Trigonal NaK4NBr2 from first principles

This crystal was derived from NaLi4NBr2 (R-3m; itself a constructed crystal) by replacing Li by K.

Method
We optimised the atoms and lattice with plane-wave r2SCAN in VASP, keeping the symmetry. We then ran TASK (VASP) on the result. For comparison we relaxed it with PBEsol (VASP) and the machine-learned potential MACE-MPA-0.

Computing times, on virtual CPUs of a shared Intel Xeon server
Method | k-points | One run
r2SCAN (VASP) | 9×9×9 | 3.3 min on 6 CPUs
PBEsol (VASP) | 9×9×9 | 3.3 min on 2 CPUs
TASK (VASP) | 9×9×9 | 38 min on 2 CPUs
HSE06 (VASP) | 5×5×5 | 25 min on 16 CPUs
MACE-MPA-0 | n/a | under 1 s on 1 CPU
One run is the wall time to compute the 8-atom cell from scratch, at fixed geometry with those k-points, plus any analysis of its bands, orbitals and charges, which differs between methods.

The formation energy's elemental references include the Br2 molecule. TASK is a meta-GGA for band gaps, whose exchange depends strongly on the kinetic energy density, with LDA correlation. The density of states is a broadened average over interpolated bands, and can be 20% or more from the value at the Fermi level itself.

Structure
data_NaK4NBr2
_symmetry_space_group_name_H-M 'R-3m'
_symmetry_Int_Tables_number 166
_cell_length_a 4.914
_cell_length_b 4.914
_cell_length_c 35.463
_cell_angle_alpha 90
_cell_angle_beta 90
_cell_angle_gamma 120
loop_
_atom_site_label
_atom_site_fract_x
_atom_site_fract_y
_atom_site_fract_z
K1 0 0 0.185
K2 0 0 0.4229
N1 0 0 0.5
Na1 0 0 0
Br1 0 0 0.2918

Properties
Property | Method and value
Band gap (eV) | r2SCAN gives 0.00, PBEsol gives 0.00, TASK gives 0.50
Formation energy (eV/atom) | r2SCAN gives −0.742, PBEsol gives −0.626, MACE-MPA-0 gives −0.642
Volume per atom (Å³) | r2SCAN gives 30.90, PBEsol gives 30.39, MACE-MPA-0 gives 32.11
Density of states at E_F (states/eV per atom) | r2SCAN gives 0.48, PBEsol gives 0.52

It has no band gap in r2SCAN, and the states at the Fermi level are mainly N p.

Stability
At 0 K, MACE-MPA-0 finds almost no stiffness against one strain.